Relaxed structures from a DFT study of Ti substituting for Ru at the coincidence interface of RuAl(110) with Ti-terminated TiN(111)

They can include metastable forms and reference structures, such as a clean host or a free molecule. Learned potentials proposed many of the starting structures, and made any amorphous part.

A slab (Al78N63Ru77Ti85, net moment 14.8 μB), relaxed in r2SCAN with the first 68 atoms held:
303
Lattice="-2.9827 8.4365 0 -17.8964 -4.2182 0 0 0 33.09" pbc="T T F"
N -14.542 -3.151 12.512
N -12.57 -0.913 12.497
N -15.535 -0.338 12.491
N -18.515 0.248 12.505
N -10.617 1.309 12.548
N -13.598 1.882 12.526
N -16.556 2.457 12.535
N -11.647 4.104 12.512
N -14.607 4.693 12.485
N -3.623 5.074 12.537
N -17.485 -2.55 12.551
N -9.612 -1.518 12.564
N -4.587 0.071 12.612
N -7.617 0.705 12.587
N -2.596 2.283 12.603
N -5.631 2.909 12.602
N -19.497 3.048 12.554
N -8.658 3.514 12.564
N -6.622 5.694 12.595
N -9.627 6.313 12.62
N -4.571 7.875 12.579
Ti -11.995 2.434 13.645
Ti -12.896 -2.577 13.671
Ti -15.791 -1.997 13.681
Ti -18.78 -1.41 13.663
Ti -7.98 -0.923 13.706
Ti -10.929 -0.317 13.71
Ti -13.887 0.222 13.735
Ti -16.855 0.752 13.744
Ti -19.837 1.321 13.712
Ti -8.972 1.828 13.741
Ti -14.958 3.036 13.662
Ti -3.946 3.429 13.73
Ti -17.883 3.623 13.701
Ti -20.792 4.231 13.72
Ti -12.997 5.222 13.688
Ti -4.922 6.165 13.694
Ti -7.95 6.827 13.738
Ti -2.849 0.608 13.771
Ti -5.904 1.201 13.764
Ti -7.011 4.033 13.758
Ti -10.038 4.619 13.76
Ru -15.47 -3.628 15.797
Ru -12.335 0.42 15.821
Ru -9.36 0.365 15.821
Ru -15.378 0.53 15.838
Ru -18.414 0.641 15.845
Ru -15.34 4.634 15.788
Ru -6.486 0.363 15.936
Ru -0.652 0.641 15.897
Ru -12.19 4.625 15.875
Ru -6.302 4.822 15.922
Ru -3.452 4.836 15.864
Al -13.932 -1.593 16.047
Ru -3.638 0.549 16
Ru -9.165 4.659 15.965
Al -10.859 -1.746 16.077
Al -17.003 -1.483 16.068
Al -13.752 2.548 16.07
Al -10.732 2.527 16.069
Al -7.798 2.546 16.138
Al -16.845 2.63 16.089
Al -2.088 2.718 16.123
Al -19.919 2.755 16.115
Al -7.808 -1.767 16.24
Al -4.996 2.647 16.172
Al -4.99 6.977 16.248
Al -7.888 6.814 16.363
Ti -17.89 -4.203 6.53
Ti -12.9 -2.586 6.5
Ti -15.892 -1.993 6.508
Ti -18.882 -1.392 6.531
Ti -7.923 -0.965 6.541
Ti -10.908 -0.364 6.515
Ti -13.898 0.226 6.502
Ti -16.889 0.818 6.508
Ti -19.877 1.419 6.529
Ti -8.919 1.845 6.538
Ti -11.9 2.445 6.516
Ti -14.89 3.04 6.504
Ti -17.882 3.633 6.511
Ti -9.914 4.658 6.541
Ti -12.895 5.257 6.517
Ti -4.961 6.248 6.55
Ti -2.974 0.623 6.551
Ti -5.945 1.236 6.555
Ti -3.969 3.437 6.551
Ti -6.941 4.049 6.556
Ti -7.932 6.863 6.556
N -16.224 -3.674 7.629
N -11.242 -2.048 7.623
N -14.23 -1.455 7.616
N -17.218 -0.861 7.63
N -9.254 0.165 7.648
N -12.239 0.762 7.623
N -15.228 1.354 7.615
N -18.214 1.952 7.63
N -10.25 2.979 7.647
N -13.235 3.574 7.622
N -16.222 4.166 7.616
N -11.243 5.792 7.648
N -6.276 -0.439 7.674
N -1.311 1.149 7.657
N -4.291 1.76 7.676
N -7.271 2.373 7.672
N -2.307 3.96 7.653
N -5.289 4.572 7.675
N -8.266 5.185 7.672
N -3.3 6.775 7.656
N -6.281 7.387 7.677
Ti -14.565 -3.139 8.823
Ti -17.542 -2.546 8.846
Ti -9.59 -1.516 8.845
Ti -12.573 -0.921 8.824
Ti -15.559 -0.326 8.828
Ti -18.543 0.272 8.846
Ti -10.586 1.294 8.848
Ti -13.571 1.888 8.825
Ti -16.552 2.481 8.828
Ti -19.532 3.083 8.848
Ti -14.569 4.705 8.827
Ti -4.623 0.086 8.899
Ti -7.605 0.695 8.877
Ti -2.628 2.278 8.875
Ti -5.613 2.891 8.889
Ti -8.599 3.507 8.881
Ti -11.586 4.111 8.85
Ti -3.628 5.094 8.871
Ti -6.613 5.707 8.886
Ti -9.594 6.317 8.874
Ti -4.621 7.908 8.875
N -12.906 -2.599 10.071
N -15.878 -2.01 10.081
N -18.864 -1.41 10.103
N -7.937 -0.978 10.125
N -10.921 -0.377 10.089
N -13.901 0.212 10.071
N -2.961 0.61 10.137
N -16.877 0.803 10.078
N -5.95 1.226 10.148
N -19.859 1.403 10.101
N -8.936 1.835 10.119
N -11.922 2.431 10.083
N -14.905 3.019 10.069
N -3.962 3.416 10.127
N -17.876 3.614 10.081
N -6.954 4.036 10.137
N -20.852 4.217 10.106
N -9.935 4.65 10.119
N -12.913 5.249 10.086
N -4.951 6.236 10.129
N -7.938 6.85 10.146
Ti -16.206 -3.687 11.349
Ti -11.242 -2.051 11.326
Ti -14.215 -1.462 11.312
Ti -17.205 -0.879 11.325
Ti -12.261 0.762 11.334
Ti -15.223 1.345 11.343
Ti -10.28 2.971 11.347
Ti -13.266 3.564 11.31
Ti -16.227 4.158 11.315
Ti -6.28 -0.448 11.389
Ti -9.279 0.17 11.362
Ti -1.287 1.131 11.378
Ti -4.27 1.754 11.418
Ti -18.197 1.917 11.35
Ti -7.277 2.36 11.392
Ti -2.31 3.938 11.36
Ti -5.303 4.562 11.386
Ti -8.296 5.195 11.406
Ti -11.267 5.785 11.374
Ti -3.272 6.752 11.365
Ti -6.266 7.378 11.399
Al -16.902 -3.654 18.097
Ru -9.387 -1.675 18.149
Ru -15.399 -1.583 18.09
Ru -12.375 -1.643 18.075
Ru -18.389 -1.538 18.131
Al -10.865 0.448 18.069
Al -16.883 0.543 18.08
Al -13.864 0.481 18.061
Ru -15.35 2.6 18.098
Ru -12.34 2.559 18.105
Ru -9.368 2.567 18.142
Ru -18.371 2.663 18.111
Al -16.87 4.731 18.051
Al -13.846 4.67 18.059
Al -10.842 4.655 18.149
Al -1.97 4.785 18.111
Al -7.919 0.463 18.152
Al -4.966 0.514 18.224
Al -1.987 0.568 18.177
Ru -6.417 2.605 18.18
Ru -3.455 2.659 18.176
Al -7.853 4.699 18.207
Al -4.908 4.752 18.174
Ru -3.455 6.898 18.182
Ru -9.394 6.783 18.277
Ru -6.407 6.865 18.282
Al -16.881 -1.585 20.23
Al -13.861 -1.61 20.179
Al -10.9 -1.63 20.232
Ru -18.356 0.535 20.235
Ru -15.371 0.505 20.207
Ru -12.375 0.486 20.199
Ru -9.41 0.477 20.239
Al -16.866 2.623 20.223
Al -13.87 2.593 20.216
Al -10.878 2.59 20.244
Ru -18.355 4.745 20.208
Ru -15.365 4.708 20.19
Ru -12.388 4.688 20.223
Al -7.938 -1.632 20.309
Ru -6.437 0.489 20.286
Ru -3.437 0.528 20.301
Ru -0.457 0.534 20.26
Al -19.839 2.643 20.268
Al -7.91 2.597 20.284
Al -4.947 2.622 20.273
Al -1.939 2.642 20.272
Ru -9.391 4.699 20.276
Ru -6.405 4.728 20.29
Ru -3.427 4.746 20.271
Al -4.902 6.855 20.343
Al -7.902 6.832 20.36
Ru -15.325 -1.599 22.284
Ru -12.385 -1.615 22.34
Al -13.864 0.508 22.314
Al -10.899 0.494 22.339
Ru -15.374 2.603 22.331
Ru -12.378 2.604 22.335
Ru -3.476 2.62 22.343
Al -16.853 4.71 22.326
Al -13.886 4.704 22.323
Al -10.903 4.709 22.347
Al -16.861 -3.693 22.37
Ru -18.349 -1.593 22.384
Ru -9.424 -1.621 22.377
Al -16.872 0.506 22.351
Al -7.927 0.492 22.373
Al -4.943 0.496 22.391
Al -1.922 0.52 22.407
Ru -18.357 2.619 22.37
Ru -9.4 2.605 22.378
Ru -6.426 2.613 22.403
Al -7.905 4.724 22.385
Al -4.924 4.743 22.396
Al -1.927 4.727 22.394
Ru -9.419 6.819 22.403
Ru -6.404 6.844 22.423
Ru -3.409 6.85 22.417
Al -16.705 -1.598 24.3
Al -2.086 2.627 24.339
Al -13.865 -1.616 24.447
Ru -15.347 0.512 24.431
Ru -12.386 0.501 24.432
Al -13.864 2.611 24.417
Ru -15.361 4.708 24.43
Ru -12.387 4.716 24.437
Al -10.914 -1.611 24.474
Al -7.926 -1.607 24.483
Ru -9.415 0.498 24.458
Ru -6.433 0.501 24.475
Ru -3.448 0.504 24.488
Al -19.825 2.614 24.537
Al -16.852 2.597 24.463
Al -10.902 2.603 24.456
Al -7.913 2.609 24.502
Al -4.936 2.622 24.505
Ru -18.341 4.71 24.452
Ru -9.419 4.712 24.46
Ru -6.428 4.727 24.485
Ru -3.438 4.745 24.486
Al -7.929 6.828 24.488
Al -4.925 6.851 24.525
Ru -18.338 0.355 24.668
Ru -0.448 0.682 24.707
Ti -18.329 -1.623 26.418
Ru -15.471 -1.627 26.536
Al -13.866 0.478 26.524
Al -10.923 0.491 26.536
Ru -12.398 2.613 26.545
Ru -15.277 2.666 26.545
Al -16.841 4.716 26.538
Al -10.912 4.723 26.539
Al -13.85 4.768 26.524
Al -16.691 -3.879 26.634
Ru -12.405 -1.615 26.568
Ru -9.404 -1.591 26.567
Al -2.133 0.378 26.642
Al -7.917 0.51 26.554
Al -4.945 0.517 26.566
Al -16.656 0.612 26.595
Ru -18.261 2.556 26.597
Ru -9.439 2.592 26.571
Ru -6.419 2.616 26.602
Ru -3.322 2.626 26.579
Al -7.963 4.676 26.555
Al -4.93 4.72 26.578
Al -2.069 4.865 26.629
Ru -9.418 6.824 26.582
Ru -6.504 6.766 26.6
Ru -3.486 6.881 26.62

A slab (Al78N63Ru77Ti85, net moment 15 μB), relaxed in r2SCAN with the first 68 atoms held:
303
Lattice="-2.9827 8.4365 0 -17.8964 -4.2182 0 0 0 33.09" pbc="T T F"
N -14.542 -3.151 12.512
N -12.57 -0.913 12.497
N -15.535 -0.338 12.491
N -18.515 0.248 12.505
N -10.617 1.309 12.548
N -13.598 1.882 12.526
N -16.556 2.457 12.535
N -11.647 4.104 12.512
N -14.607 4.693 12.485
N -3.623 5.074 12.537
N -17.485 -2.55 12.551
N -9.612 -1.518 12.564
N -4.587 0.071 12.612
N -7.617 0.705 12.587
N -2.596 2.283 12.603
N -5.631 2.909 12.602
N -19.497 3.048 12.554
N -8.658 3.514 12.564
N -6.622 5.694 12.595
N -9.627 6.313 12.62
N -4.571 7.875 12.579
Ti -11.995 2.434 13.645
Ti -12.896 -2.577 13.671
Ti -15.791 -1.997 13.681
Ti -18.78 -1.41 13.663
Ti -7.98 -0.923 13.706
Ti -10.929 -0.317 13.71
Ti -13.887 0.222 13.735
Ti -16.855 0.752 13.744
Ti -19.837 1.321 13.712
Ti -8.972 1.828 13.741
Ti -14.958 3.036 13.662
Ti -3.946 3.429 13.73
Ti -17.883 3.623 13.701
Ti -20.792 4.231 13.72
Ti -12.997 5.222 13.688
Ti -4.922 6.165 13.694
Ti -7.95 6.827 13.738
Ti -2.849 0.608 13.771
Ti -5.904 1.201 13.764
Ti -7.011 4.033 13.758
Ti -10.038 4.619 13.76
Ru -15.47 -3.628 15.797
Ru -12.335 0.42 15.821
Ru -9.36 0.365 15.821
Ru -15.378 0.53 15.838
Ru -18.414 0.641 15.845
Ru -15.34 4.634 15.788
Ru -6.486 0.363 15.936
Ru -0.652 0.641 15.897
Ru -12.19 4.625 15.875
Ru -6.302 4.822 15.922
Ru -3.452 4.836 15.864
Al -13.932 -1.593 16.047
Ru -3.638 0.549 16
Ru -9.165 4.659 15.965
Al -10.859 -1.746 16.077
Al -17.003 -1.483 16.068
Al -13.752 2.548 16.07
Al -10.732 2.527 16.069
Al -7.798 2.546 16.138
Al -16.845 2.63 16.089
Al -2.088 2.718 16.123
Al -19.919 2.755 16.115
Al -7.808 -1.767 16.24
Al -4.996 2.647 16.172
Al -4.99 6.977 16.248
Al -7.888 6.814 16.363
Ti -17.89 -4.203 6.53
Ti -12.9 -2.586 6.501
Ti -15.892 -1.993 6.508
Ti -18.881 -1.392 6.531
Ti -7.923 -0.965 6.541
Ti -10.908 -0.364 6.515
Ti -13.898 0.226 6.502
Ti -16.889 0.818 6.508
Ti -19.877 1.419 6.528
Ti -8.919 1.845 6.538
Ti -11.9 2.445 6.516
Ti -14.89 3.04 6.504
Ti -17.882 3.633 6.511
Ti -9.914 4.658 6.541
Ti -12.895 5.257 6.517
Ti -4.96 6.248 6.55
Ti -2.974 0.623 6.551
Ti -5.945 1.236 6.555
Ti -3.969 3.437 6.551
Ti -6.941 4.049 6.556
Ti -7.932 6.863 6.556
N -16.224 -3.674 7.629
N -11.242 -2.048 7.623
N -14.23 -1.455 7.616
N -17.218 -0.861 7.63
N -9.254 0.165 7.648
N -12.239 0.762 7.623
N -15.228 1.354 7.615
N -18.214 1.951 7.63
N -10.25 2.979 7.647
N -13.235 3.574 7.622
N -16.222 4.166 7.615
N -11.243 5.792 7.648
N -6.275 -0.439 7.674
N -1.311 1.149 7.656
N -4.291 1.76 7.676
N -7.271 2.373 7.672
N -2.307 3.96 7.653
N -5.289 4.572 7.675
N -8.266 5.185 7.672
N -3.3 6.775 7.656
N -6.281 7.387 7.677
Ti -14.565 -3.139 8.823
Ti -17.542 -2.546 8.846
Ti -9.59 -1.516 8.845
Ti -12.573 -0.921 8.824
Ti -15.559 -0.326 8.828
Ti -18.543 0.272 8.846
Ti -10.586 1.294 8.848
Ti -13.571 1.888 8.825
Ti -16.552 2.481 8.828
Ti -19.532 3.083 8.848
Ti -14.569 4.705 8.827
Ti -4.623 0.086 8.899
Ti -7.605 0.695 8.877
Ti -2.628 2.278 8.875
Ti -5.613 2.891 8.89
Ti -8.599 3.507 8.881
Ti -11.586 4.111 8.85
Ti -3.628 5.094 8.871
Ti -6.613 5.707 8.886
Ti -9.594 6.317 8.874
Ti -4.621 7.908 8.875
N -12.906 -2.599 10.071
N -15.878 -2.01 10.081
N -18.864 -1.41 10.103
N -7.937 -0.978 10.125
N -10.921 -0.377 10.089
N -13.901 0.212 10.071
N -2.961 0.61 10.137
N -16.877 0.803 10.078
N -5.95 1.226 10.148
N -19.859 1.403 10.101
N -8.936 1.835 10.119
N -11.922 2.431 10.083
N -14.905 3.019 10.069
N -3.962 3.416 10.127
N -17.876 3.614 10.081
N -6.954 4.036 10.137
N -20.851 4.217 10.106
N -9.935 4.65 10.119
N -12.913 5.249 10.086
N -4.95 6.236 10.129
N -7.938 6.85 10.146
Ti -16.206 -3.686 11.35
Ti -11.242 -2.051 11.326
Ti -14.215 -1.462 11.312
Ti -17.205 -0.879 11.325
Ti -12.261 0.762 11.333
Ti -15.223 1.345 11.343
Ti -10.279 2.971 11.347
Ti -13.266 3.564 11.31
Ti -16.227 4.158 11.315
Ti -6.28 -0.448 11.389
Ti -9.279 0.169 11.362
Ti -1.287 1.131 11.378
Ti -4.27 1.754 11.418
Ti -18.197 1.917 11.35
Ti -7.277 2.361 11.392
Ti -2.309 3.938 11.36
Ti -5.303 4.562 11.386
Ti -8.296 5.194 11.407
Ti -11.267 5.785 11.374
Ti -3.272 6.752 11.365
Ti -6.266 7.378 11.399
Al -16.869 4.731 18.044
Al -16.897 -3.651 18.084
Ru -15.394 -1.577 18.085
Ru -12.38 -1.64 18.075
Ru -18.391 -1.539 18.133
Al -10.862 0.449 18.076
Al -16.879 0.544 18.071
Al -13.859 0.485 18.058
Ru -15.346 2.604 18.095
Ru -12.336 2.563 18.107
Ru -9.37 2.565 18.143
Ru -18.372 2.661 18.109
Al -13.84 4.675 18.064
Al -1.975 4.782 18.097
Ru -9.382 -1.669 18.154
Al -7.914 0.466 18.166
Al -4.974 0.511 18.229
Al -1.996 0.565 18.173
Ru -6.416 2.606 18.185
Ru -3.462 2.651 18.175
Al -10.837 4.657 18.158
Al -7.859 4.696 18.22
Al -4.917 4.75 18.174
Ru -3.452 6.899 18.177
Ru -9.395 6.783 18.275
Ru -6.414 6.857 18.283
Al -16.859 -1.581 20.223
Al -13.877 -1.607 20.2
Al -10.916 -1.628 20.211
Ru -18.359 0.528 20.215
Ru -15.363 0.51 20.194
Ru -12.379 0.487 20.201
Ru -0.452 0.543 20.24
Al -16.863 2.621 20.209
Al -13.859 2.6 20.216
Ru -18.352 4.742 20.198
Ru -15.369 4.708 20.187
Ru -12.378 4.694 20.236
Al -7.913 -1.627 20.318
Ru -9.407 0.474 20.25
Ru -6.433 0.499 20.306
Ru -3.447 0.52 20.301
Al -19.838 2.641 20.258
Al -10.874 2.589 20.258
Al -7.912 2.595 20.293
Al -4.936 2.62 20.306
Al -1.958 2.634 20.271
Ru -9.393 4.691 20.297
Ru -6.407 4.724 20.302
Ru -3.427 4.743 20.257
Al -4.891 6.85 20.308
Al -7.923 6.825 20.36
Al -16.85 -3.7 22.335
Ru -18.339 -1.59 22.349
Ru -15.359 -1.599 22.332
Ru -12.395 -1.61 22.339
Ru -9.457 -1.62 22.328
Al -16.856 0.51 22.308
Al -13.871 0.506 22.312
Ru -18.347 2.62 22.349
Ru -15.374 2.607 22.32
Ru -12.379 2.609 22.346
Al -16.859 4.722 22.312
Al -13.893 4.703 22.323
Al -10.904 0.506 22.352
Al -7.914 0.484 22.412
Al -4.948 0.498 22.426
Al -1.927 0.523 22.372
Ru -9.389 2.606 22.4
Ru -6.435 2.606 22.422
Ru -3.443 2.612 22.393
Al -10.885 4.714 22.39
Al -7.92 4.726 22.426
Al -4.909 4.718 22.393
Al -1.941 4.726 22.352
Ru -9.408 6.825 22.439
Ru -6.372 6.838 22.371
Ru -3.416 6.842 22.393
Al -8.078 -1.619 24.345
Al -16.85 -1.606 24.44
Ru -18.331 0.51 24.432
Ru -15.374 0.501 24.414
Ru -12.401 0.508 24.435
Al -16.854 2.617 24.435
Al -13.897 2.605 24.418
Ru -18.343 4.726 24.43
Ru -15.377 4.717 24.424
Al -7.756 6.818 24.369
Al -13.871 -1.606 24.452
Al -10.918 -1.602 24.466
Ru -9.418 0.513 24.481
Ru -3.416 0.512 24.488
Ru -0.437 0.512 24.454
Al -19.832 2.616 24.485
Al -10.905 2.623 24.482
Al -4.919 2.594 24.518
Al -1.92 2.618 24.454
Ru -12.415 4.703 24.451
Ru -6.403 4.698 24.496
Ru -3.415 4.716 24.472
Al -4.907 6.824 24.507
Al -7.917 2.609 24.554
Ru -6.423 0.321 24.739
Ru -9.411 4.868 24.698
Ti -9.415 6.852 26.44
Al -16.852 -3.727 26.535
Ru -15.381 -1.623 26.541
Al -16.846 0.504 26.517
Al -13.92 0.458 26.514
Ru -15.367 2.609 26.535
Al -16.845 4.732 26.521
Al -13.905 4.745 26.532
Al -1.882 4.771 26.54
Ru -18.331 -1.599 26.553
Ru -12.39 -1.602 26.565
Ru -9.32 -1.587 26.566
Al -10.928 0.506 26.554
Al -1.912 0.484 26.558
Ru -18.312 2.632 26.553
Ru -12.486 2.556 26.555
Ru -6.355 2.56 26.625
Ru -9.491 2.668 26.612
Ru -3.332 2.677 26.587
Al -11.106 4.616 26.612
Al -7.769 4.577 26.641
Al -4.906 4.721 26.578
Ru -6.512 6.816 26.593
Ru -3.424 6.827 26.593
Al -4.717 0.626 26.651
Al -8.084 0.663 26.657
